Relaxed surfaces of In2SiTe (I-42d)

Miller indices refer to the conventional cell with roughly a = 6.3 Å, c = 12.7 Å. A slab's termination, or an adsorbate's site, needn't be the most stable one. Unless it was free, the lattice is the bulk crystal's, which may come from another functional.

A (110) slab (8 In, 4 Si and 4 Te atoms), relaxed in RPBE:
16
Lattice="7.9482 0 0 -2.6516 7.4929 0 0 0 21.6828" pbc="T T F"
Si 6.653 3.581 6.933
Te 3.924 0.119 7.292
In -1.141 6.067 7.829
In 4.316 3.018 8.038
In 0.058 3.015 9.192
Si 2.511 3.868 9.728
Te 7.837 0.063 9.78
In 2.335 6.513 9.82
In 3.661 2.767 11.862
Te 6.511 3.809 11.902
Si 3.837 0.121 11.955
In -1.268 6.762 12.491
In 2.99 6.764 13.645
In 0.185 2.321 13.854
Te 2.598 3.865 14.391
Si 5.327 7.327 14.75

A (110) slab with CO added as an adsorbate (1 C, 8 In, 1 O, 4 Si and 4 Te atoms), relaxed in RPBE with the first 8 atoms held:
18
Lattice="7.9482 0 0 -2.6516 7.4929 0 0 0 21.6828" pbc="T T F"
Si 6.653 3.581 5.683
Te 3.924 0.119 6.042
In -1.141 6.067 6.579
In 4.316 3.018 6.788
In 0.058 3.015 7.942
Te 7.837 0.063 8.53
Si 2.511 3.868 8.478
In 2.335 6.513 8.57
Si 3.864 0.177 10.696
In 3.69 2.853 10.651
Te 6.589 3.704 10.667
In -1.187 6.594 10.956
In 2.851 6.508 12.375
Si 7.791 0.358 12.729
Te 2.803 3.827 13.252
In -0.337 3.168 13.763
C -2.338 6.815 14.146
O -2.026 6.261 15.127

A (110) slab with CO added as an adsorbate (1 C, 8 In, 1 O, 4 Si and 4 Te atoms), relaxed in RPBE with the first 8 atoms held:
18
Lattice="7.9482 0 0 -2.6516 7.4929 0 0 0 21.6828" pbc="T T F"
Si 6.653 3.581 5.683
Te 3.924 0.119 6.042
In -1.141 6.067 6.579
In 4.316 3.018 6.788
In 0.058 3.015 7.942
Te 7.837 0.063 8.53
Si 2.511 3.868 8.478
In 2.335 6.513 8.57
In 3.664 2.765 10.608
Te 6.513 3.812 10.644
Si 3.834 0.12 10.704
In -1.275 6.762 11.238
In 2.992 6.773 12.394
In 0.165 2.355 12.635
Te 2.613 3.873 13.139
Si 5.327 7.341 13.493
C -1.117 3.678 15.279
O 6.572 3.867 16.372
